Relaxed structures: C2/c SrGeO3(10-1) on I-42d SiO2(110)

1 cell of SrGeO3(10-1) on 4 of SiO2(110), with [010] along [001]; the film is strained by +2.7% and +1.0% in the plane and −0.9% along its normal. The learned potential PET-MAD placed the film on the substrate, for up to three pairs of terminations. DFT then relaxed up to 6 Å on each side of the interface, with the rest of the substrate held and the rest of the film rigid, and the same atoms of each slab alone.

The strained slab of C2/c SrGeO3(10-1) alone (24 Ge, 72 O and 24 Sr atoms), relaxed in r2SCAN+rVV10:
120
Lattice="-5.2997 5.0174 0 -9.5004 -10.0349 0 0 0 33.6" pbc="T T F"
O -14.556 -5.235 6.982
O -5.715 -4.09 6.98
Sr -6.295 -6.178 8.106
Sr -1.807 -0.913 8.109
Ge -13.452 -4.87 8.207
Ge -5.408 -2.969 8.206
O -12.123 -6.07 8.466
O -6.679 -1.708 8.47
O -12.587 -3.411 8.606
O -3.998 -2.028 8.605
O -9.598 -2.217 8.694
O -2.969 1.023 8.696
Ge -12.042 -7.541 9.475
Ge -8.155 -1.709 9.475
Sr -10.216 -4.596 9.596
Sr -5.315 0.28 9.597
O -14.553 -5.057 9.683
O -5.533 -4.08 9.681
O -7.731 -5.72 10.225
O -6.568 2.693 10.229
O -10.637 -7.163 10.411
O -7.858 -0.287 10.414
O -8.068 -3.029 10.712
O -3.861 2.509 10.714
Ge -6.864 -4.343 10.842
Ge -5.241 3.635 10.846
Sr -8.466 -8.033 11.068
Sr -3.541 -3.178 11.07
O -11.325 -4.217 11.647
O -4.87 -0.809 11.643
O -6.11 -4.003 12.344
O -4.947 4.406 12.349
Sr -11.988 -6.7 12.819
Sr -7.33 -1.62 12.817
Ge -10.957 -3.352 13.089
Ge -4.04 -0.377 13.087
O -7.02 -7.202 13.235
O -2.799 -1.676 13.245
O -9.755 -7.615 13.417
O -8.323 0.562 13.428
O -9.598 -2.406 13.566
O -3.215 1.058 13.567
Ge -8.408 -7.161 14.384
Sr -5.54 -5.117 14.384
O -11.109 -4.6 14.386
O -5.279 -0.61 14.38
Sr -0.794 -0.097 14.385
Ge -7.98 1.949 14.386
O -13.169 -6.271 15.202
O -6.793 -2.805 15.199
O -8.062 -5.774 15.341
O -6.632 2.4 15.354
O -8.282 -8.553 15.526
O -4.071 -3.027 15.533
Ge -12.345 -4.836 15.682
Ge -5.434 -1.859 15.676
Sr -4.398 1.486 15.949
Sr -9.056 -3.595 15.953
O -10.285 -1.242 16.482
O -1.943 0.361 16.496
O -11.509 -4.379 17.118
O -5.06 -0.961 17.1
Sr -7.441 -7.045 17.648
Sr -2.599 -2.09 17.65
Ge -9.45 -0.785 17.918
Ge -1.567 1.258 17.919
O -8.21 -2.083 18.076
O -2.93 2.425 18.066
O -5.666 2.012 18.247
O -8.434 -4.863 18.259
O -9.709 -7.83 18.397
O -8.626 0.65 18.397
Sr -10.951 -5.525 19.215
Ge -8.091 -3.476 19.217
O -10.689 -1.017 19.21
Sr -6.205 -0.505 19.216
O -1.72 0.01 19.217
Ge -4.318 2.467 19.215
O -12.204 -3.212 20.03
O -3.78 -1.661 20.033
O -13.473 -6.181 20.172
O -6.743 -3.025 20.184
O -9.482 -3.434 20.363
O -4.192 1.075 20.357
Ge -10.844 -2.266 20.507
Ge -2.955 -0.226 20.513
Sr -9.167 -9.02 20.783
Sr -4.509 -3.939 20.78
O -10.39 -6.631 21.263
O -7.344 0.002 21.258
O -10.479 -1.407 21.948
O -2.127 0.199 21.957
Sr -8.025 -2.605 22.532
Sr -3.454 2.578 22.533
Ge -9.635 -6.295 22.764
Ge -7.053 0.775 22.759
O -8.433 -7.611 22.89
O -3.132 -3.114 22.886
O -13.929 -5.329 23.196
O -5.853 -3.466 23.197
O -8.772 -4.918 23.377
O -5.724 1.713 23.372
O -10.966 -6.556 23.927
O -7.24 -0.568 23.924
Sr -6.286 -6.037 23.992
Sr -1.675 -0.887 23.995
Ge -13.649 -3.905 24.134
Ge -4.444 -3.106 24.132
O -12.214 -3.387 24.918
O -4.011 -1.641 24.912
O -9.197 -2.223 25.015
O -3.011 1.433 25.017
O -9.833 -8.942 25.131
O -4.384 -4.587 25.132
Ge -11.094 -7.668 25.4
Ge -8.341 -0.757 25.399
Sr -10.224 -4.455 25.493
Sr -5.184 0.288 25.488
O -10.791 -6.545 26.622
O -7.236 -0.397 26.622
